Relaxed point defects in Ga7Te8Cl5 (P1)

Each is one defect in a periodic cell, named by the atoms that it adds and removes. Nearby atoms may have rearranged, and its site needn't be the most stable one. Unless it was free, the lattice is the bulk crystal's, which may come from another functional.

Zr in place of one Ga atom (Cl15Ga20Te24Zr, charge +1), loosely relaxed in r2SCAN+rVV10:
60
Lattice="5.014 3.7662 11.7076 7.42 3.2426 -11.2299 -0.016 14.0448 -0.2536" pbc="T T T"
Te 7.375 15.032 -9.48
Ga 7.346 5.789 -8.705
Te 7.407 8.463 -8.441
Cl 7.358 11.828 -6.898
Cl 7.293 4.945 -6.726
Cl 4.591 8.125 -6.43
Cl 8.788 15.13 -6.295
Ga 7.706 13.429 -5.455
Cl 5.747 14.093 -4.742
Cl 10.28 6.928 -4.474
Cl 4.74 5.57 -3.987
Cl 8.921 12.599 -3.837
Te 4.353 9.362 -2.607
Te 8.557 16.399 -2.445
Te 4.314 2.379 -2.225
Te 8.503 9.398 -2.088
Te 1.96 5.734 -1.417
Te 6.114 12.709 -1.369
Ga 6.495 15.351 -1.393
Ga 2.39 8.368 -1.325
Te 2.535 12.733 -1.271
Te 6.66 5.749 -1.152
Ga 2.09 1.326 -1.139
Ga 6.186 8.387 -1.132
Te 10.326 5.74 -0.996
Ga 4.283 4.642 -0.86
Ga 10.683 8.389 -0.902
Te 10.78 12.798 -0.931
Ga 10.285 15.425 -0.843
Ga 8.422 11.644 -0.686
Ga 1.953 6.086 1.23
Te 6.027 15.733 1.22
Te 1.924 8.73 1.287
Ga 2.188 13.144 1.336
Ga 6.088 13.079 1.277
Te 2.195 1.735 1.497
Ga 6.343 6.145 1.462
Te 6.339 8.761 1.515
Ga 10.325 6.129 1.631
Te 10.229 8.761 1.706
Ga 10.452 13.103 1.701
Te 10.419 15.754 1.841
Te 4.14 4.762 1.898
Te 8.228 11.741 2.05
Ga 8.063 16.675 2.531
Ga 4.062 9.497 2.588
Te 4.146 12.179 2.851
Te 8.279 5.275 3.058
Cl 4.077 15.464 4.212
Cl 3.968 8.658 4.563
Cl 8.135 8.623 4.672
Cl 7.478 16.202 4.657
Cl 5.624 5.251 5.189
Zr 4.95 17.133 5.63
Ga 8.508 10.201 6.136
Cl 6.594 10.904 6.907
Cl 5.948 16.18 7.531
Te 5.282 6.082 9.081
Te 5.149 13.178 9.364
Ga 5.158 15.414 10.75

Zr in place of one Ga atom (Cl15Ga20Te24Zr, charge -1), relaxed in r2SCAN+rVV10:
60
Lattice="5.014 3.7662 11.7076 7.42 3.2426 -11.2299 -0.016 14.0448 -0.2536" pbc="T T T"
Te 7.253 15.074 -9.686
Ga 7.42 5.713 -8.817
Te 7.482 8.356 -8.533
Cl 7.161 4.714 -6.928
Cl 7.158 11.863 -6.928
Cl 8.03 15.299 -6.259
Cl 5.226 7.9 -6.011
Ga 3.722 6.387 -5.561
Ga 7.359 13.407 -5.395
Cl 9.898 7.151 -4.525
Cl 5.43 13.681 -4.391
Cl 4.635 5.18 -3.983
Cl 8.84 12.74 -3.954
Te 4.368 9.429 -2.634
Te 8.506 16.338 -2.267
Te 4.441 16.361 -2.308
Te 8.517 9.531 -2.228
Te 2.016 5.758 -1.501
Ga 2.386 8.414 -1.397
Te 2.511 12.722 -1.426
Ga 2.121 1.316 -1.206
Te 6.671 5.816 -1.172
Ga 6.261 8.456 -1.231
Te 10.274 5.814 -1.123
Ga 10.707 8.442 -1.15
Te 10.935 12.708 -1.148
Ga 6.545 15.292 -1.011
Te 6.194 12.648 -0.908
Ga 10.419 15.266 -0.937
Ga 4.317 4.665 -0.809
Ga 8.522 11.379 -0.289
Ga 1.948 6.121 1.127
Te 1.901 8.771 1.221
Ga 2.143 13.079 1.199
Te 2.277 1.674 1.441
Ga 6.371 6.279 1.439
Te 6.422 8.944 1.422
Ga 10.211 6.248 1.505
Te 10.275 8.95 1.482
Te 5.989 15.827 1.528
Zr 10.119 12.624 1.579
Ga 6.064 13.129 1.686
Te 10.415 15.504 1.693
Te 4.151 4.911 1.913
Ga 4.079 9.546 2.467
Ga 8.219 16.614 2.634
Te 3.886 12.18 2.946
Te 8.269 5.322 3.026
Te 7.956 12.495 3.261
Cl 4.058 8.517 4.369
Cl 3.955 15.53 4.411
Cl 8.314 8.784 4.503
Cl 8.18 16.163 4.739
Cl 5.526 4.78 5.126
Ga 4.403 3.141 6.021
Cl 6.839 11.018 6.794
Cl 5.602 16.361 7.389
Te 5.392 6.114 8.952
Te 5.177 13.196 9.213
Ga 5.102 15.469 10.555

Zr in place of one Ga atom (Cl15Ga20Te24Zr, atomic moments summing to 0.6 μB), loosely relaxed in r2SCAN+rVV10:
60
Lattice="5.014 3.7662 11.7076 7.42 3.2426 -11.2299 -0.016 14.0448 -0.2536" pbc="T T T"
Te 7.375 15.146 -9.603
Ga 7.415 5.754 -8.744
Te 7.691 8.36 -8.337
Cl 7.222 4.761 -6.837
Cl 7.321 11.52 -6.718
Cl 4.936 8.323 -6.49
Cl 8.641 14.9 -6.342
Ga 7.633 13.238 -5.363
Cl 5.645 13.862 -4.703
Cl 9.849 7.1 -4.415
Cl 4.733 5.902 -4.037
Cl 8.923 12.624 -3.705
Te 4.385 9.485 -2.484
Te 8.593 16.344 -2.319
Te 4.362 2.428 -2.195
Te 8.464 9.476 -2.056
Te 1.938 5.803 -1.459
Te 2.471 12.801 -1.476
Ga 2.379 8.437 -1.313
Ga 2.046 1.397 -1.231
Te 6.651 5.741 -1.156
Te 6.081 12.795 -1.246
Ga 6.492 15.415 -1.215
Ga 6.219 8.382 -1.092
Te 10.237 5.778 -1.019
Ga 10.668 8.416 -0.98
Ga 4.246 4.688 -0.83
Ga 10.391 15.287 -0.832
Ga 8.367 11.644 -0.507
Te 10.691 12.772 -0.12
Ga 1.972 6.123 1.2
Ga 2.182 13.183 1.152
Te 1.913 8.762 1.312
Te 2.263 1.748 1.411
Ga 5.986 13.145 1.376
Te 6.015 15.804 1.405
Ga 6.335 6.056 1.491
Ga 10.235 6.172 1.625
Te 6.335 8.666 1.559
Te 10.265 8.819 1.638
Te 10.64 15.982 1.71
Te 4.122 4.746 1.882
Te 7.957 11.662 2.191
Ga 8.269 16.609 2.447
Ga 4.071 9.552 2.577
Te 3.988 12.246 2.837
Zr 10.089 13.399 2.875
Te 8.238 5.255 3.16
Cl 8.383 14.945 4.157
Cl 3.928 15.579 4.36
Cl 3.978 8.736 4.569
Cl 8.259 8.796 4.644
Cl 5.459 4.776 5.15
Ga 8.562 10.425 6.024
Ga 4.333 3.132 6.052
Cl 6.729 11.436 6.512
Cl 5.6 16.325 7.357
Te 5.237 6.185 9.016
Te 5.16 13.179 9.296
Ga 5.102 15.483 10.612

Zr in place of one Ga atom (Cl15Ga20Te24Zr, charge +1), relaxed in HSE06:
60
Lattice="5.014 3.7662 11.7076 7.42 3.2426 -11.2299 -0.016 14.0448 -0.2536" pbc="T T T"
Te 7.371 15.024 -9.509
Ga 7.364 5.783 -8.715
Te 7.405 8.456 -8.453
Cl 7.359 11.823 -6.894
Cl 7.313 4.954 -6.737
Cl 4.566 8.132 -6.429
Cl 8.763 15.131 -6.293
Ga 7.698 13.423 -5.451
Cl 5.741 14.079 -4.734
Cl 10.286 6.921 -4.474
Cl 4.724 5.563 -3.992
Cl 8.92 12.597 -3.837
Te 4.352 9.385 -2.588
Te 8.561 16.416 -2.416
Te 4.32 2.374 -2.207
Te 8.505 9.408 -2.074
Te 1.954 5.747 -1.403
Te 6.102 12.726 -1.352
Ga 6.505 15.357 -1.373
Ga 2.394 8.376 -1.316
Te 2.524 12.745 -1.282
Te 6.648 5.764 -1.159
Ga 2.092 1.329 -1.13
Ga 6.187 8.393 -1.135
Te 10.316 5.75 -0.976
Ga 4.278 4.648 -0.879
Ga 10.687 8.395 -0.892
Te 10.779 12.802 -0.933
Ga 10.298 15.419 -0.849
Ga 8.418 11.662 -0.708
Ga 1.956 6.088 1.234
Te 6.027 15.724 1.237
Te 1.932 8.727 1.291
Ga 2.185 13.134 1.325
Ga 6.092 13.077 1.286
Te 2.218 1.719 1.503
Ga 6.338 6.135 1.45
Te 6.352 8.748 1.506
Ga 10.32 6.131 1.645
Te 10.236 8.755 1.714
Ga 10.45 13.094 1.693
Te 10.415 15.738 1.83
Te 4.137 4.747 1.863
Te 8.231 11.726 2.017
Ga 8.072 16.666 2.532
Ga 4.077 9.501 2.571
Te 4.14 12.184 2.843
Te 8.267 5.263 3.05
Cl 4.093 15.474 4.242
Cl 3.997 8.677 4.545
Cl 8.132 8.628 4.673
Cl 7.498 16.199 4.655
Cl 5.611 5.215 5.203
Zr 4.937 17.13 5.648
Ga 8.495 10.204 6.136
Cl 6.582 10.902 6.911
Cl 5.951 16.181 7.513
Te 5.285 6.096 9.102
Te 5.155 13.179 9.365
Ga 5.152 15.422 10.731

Zr in place of one Ga atom (Cl15Ga20Te24Zr, atomic moments summing to 0.5 μB), loosely relaxed in HSE06:
60
Lattice="5.014 3.7662 11.7076 7.42 3.2426 -11.2299 -0.016 14.0448 -0.2536" pbc="T T T"
Te 7.42 14.962 -9.522
Ga 7.357 5.783 -8.745
Te 7.433 8.445 -8.474
Cl 7.363 11.815 -6.87
Cl 7.286 4.947 -6.762
Cl 4.562 8.147 -6.422
Cl 8.759 15.139 -6.293
Ga 7.702 13.431 -5.445
Cl 5.742 14.09 -4.742
Cl 4.718 5.575 -4
Cl 8.938 12.618 -3.838
Te 4.333 9.401 -2.561
Te 8.536 16.432 -2.37
Te 4.295 2.39 -2.209
Te 8.485 9.411 -2.082
Te 1.945 5.76 -1.399
Ga 6.46 15.37 -1.358
Ga 2.359 8.385 -1.312
Te 2.538 12.733 -1.284
Te 6.093 12.744 -1.343
Te 6.654 5.756 -1.167
Ga 2.087 1.314 -1.12
Ga 6.178 8.382 -1.136
Te 10.314 5.76 -0.981
Ga 4.268 4.654 -0.865
Ga 10.653 8.397 -0.893
Te 10.792 12.785 -0.94
Ga 10.29 15.398 -0.838
Ga 8.41 11.66 -0.705
Ga 2.018 6.118 1.249
Te 5.983 15.779 1.24
Te 1.899 8.764 1.29
Ga 2.213 13.091 1.322
Ga 6.17 13.118 1.309
Ga 6.37 6.107 1.444
Te 2.217 1.692 1.511
Te 6.345 8.73 1.502
Ga 10.396 6.16 1.654
Te 10.204 8.797 1.703
Ga 10.485 13.045 1.682
Te 10.421 15.708 1.84
Te 4.183 4.711 1.864
Te 8.287 11.666 2.009
Ga 4.068 9.509 2.547
Ga 8.074 16.686 2.474
Te 4.172 12.176 2.825
Te 8.299 5.264 3.025
Cl 4.093 15.445 4.246
Cl 3.988 8.661 4.52
Cl 7.486 16.224 4.635
Cl 8.116 8.638 4.68
Cl 5.627 5.228 5.196
Zr 5.013 17.104 5.623
Ga 8.487 10.219 6.136
Cl 2.942 3.66 6.773
Cl 6.572 10.923 6.896
Cl 6.005 16.16 7.516
Te 5.275 6.115 9.141
Te 5.131 13.18 9.365
Ga 5.148 15.421 10.728
